Relaxed structures: Zr5AgSn3

In Zr5AgSn3, one Ag atom in 4 was replaced by Al, Cd or Au. All runs used one cell of 36 atoms, in which the atoms and the lattice relaxed.

Al substituting for Ag in Zr5AgSn3 (P63/mcm), 1 in 4, relaxed in r2SCAN:
{"group": "P-31m", "cell": {"a": 8.726, "c": 11.847}, "sites": [["Ag", "1b", 0, 0, 0.5], ["Ag", "2e", 0, 0, 0.2542], ["Al", "1a", 0, 0, 0], ["Sn", "6k", 0, 0.3762, 0.3729], ["Sn", "6k", 0, 0.3832, 0.8746], ["Zr", "2c", "1/3", "2/3", 0], ["Zr", "2d", "1/3", "2/3", 0.5], ["Zr", "4h", "1/3", "2/3", 0.2514], ["Zr", "6k", 0, 0.274, 0.1205], ["Zr", "6k", 0, 0.2848, 0.6242]]}

Al substituting for Ag in Zr5AgSn3 (P63/mcm), 1 in 4, relaxed in PBEsol:
{"group": "P-31m", "cell": {"a": 8.646, "c": 11.712}, "sites": [["Ag", "1b", 0, 0, 0.5], ["Ag", "2e", 0, 0, 0.2531], ["Al", "1a", 0, 0, 0], ["Sn", "6k", 0, 0.3766, 0.3732], ["Sn", "6k", 0, 0.3821, 0.8746], ["Zr", "2c", "1/3", "2/3", 0], ["Zr", "2d", "1/3", "2/3", 0.5], ["Zr", "4h", "1/3", "2/3", 0.251], ["Zr", "6k", 0, 0.2753, 0.1214], ["Zr", "6k", 0, 0.2838, 0.6244]]}

Cd substituting for Ag in Zr5AgSn3 (P63/mcm), 1 in 4, relaxed in r2SCAN:
{"group": "P-31m", "cell": {"a": 8.74, "c": 11.872}, "sites": [["Ag", "1b", 0, 0, 0.5], ["Ag", "2e", 0, 0, 0.2528], ["Cd", "1a", 0, 0, 0], ["Sn", "6k", 0, 0.3767, 0.375], ["Sn", "6k", 0, 0.3768, 0.8752], ["Zr", "2c", "1/3", "2/3", 0], ["Zr", "2d", "1/3", "2/3", 0.5], ["Zr", "4h", "1/3", "2/3", 0.2504], ["Zr", "6k", 0, 0.2847, 0.6247], ["Zr", "6k", 0, 0.285, 0.1258]]}

Cd substituting for Ag in Zr5AgSn3 (P63/mcm), 1 in 4, relaxed in PBEsol:
{"group": "P-31m", "cell": {"a": 8.66, "c": 11.734}, "sites": [["Ag", "1b", 0, 0, 0.5], ["Ag", "2e", 0, 0, 0.2523], ["Cd", "1a", 0, 0, 0], ["Sn", "6k", 0, 0.3766, 0.8753], ["Sn", "6k", 0, 0.377, 0.3753], ["Zr", "2c", "1/3", "2/3", 0], ["Zr", "2d", "1/3", "2/3", 0.5], ["Zr", "4h", "1/3", "2/3", 0.2503], ["Zr", "6k", 0, 0.2837, 0.6249], ["Zr", "6k", 0, 0.2848, 0.1263]]}

Au substituting for Ag in Zr5AgSn3 (P63/mcm), 1 in 4, relaxed in r2SCAN:
{"group": "P-31m", "cell": {"a": 8.736, "c": 11.858}, "sites": [["Ag", "1b", 0, 0, 0.5], ["Ag", "2e", 0, 0, 0.2556], ["Au", "1a", 0, 0, 0], ["Sn", "6k", 0, 0.3758, 0.3741], ["Sn", "6k", 0, 0.3813, 0.875], ["Zr", "2c", "1/3", "2/3", 0], ["Zr", "2d", "1/3", "2/3", 0.5], ["Zr", "4h", "1/3", "2/3", 0.2509], ["Zr", "6k", 0, 0.2787, 0.1232], ["Zr", "6k", 0, 0.2859, 0.6247]]}

Au substituting for Ag in Zr5AgSn3 (P63/mcm), 1 in 4, relaxed in PBEsol:
{"group": "P-31m", "cell": {"a": 8.657, "c": 11.718}, "sites": [["Ag", "1b", 0, 0, 0.5], ["Ag", "2e", 0, 0, 0.2544], ["Au", "1a", 0, 0, 0], ["Sn", "6k", 0, 0.3762, 0.3742], ["Sn", "6k", 0, 0.3808, 0.875], ["Zr", "2c", "1/3", "2/3", 0], ["Zr", "2d", "1/3", "2/3", 0.5], ["Zr", "4h", "1/3", "2/3", 0.2507], ["Zr", "6k", 0, 0.2789, 0.1237], ["Zr", "6k", 0, 0.2848, 0.6248]]}
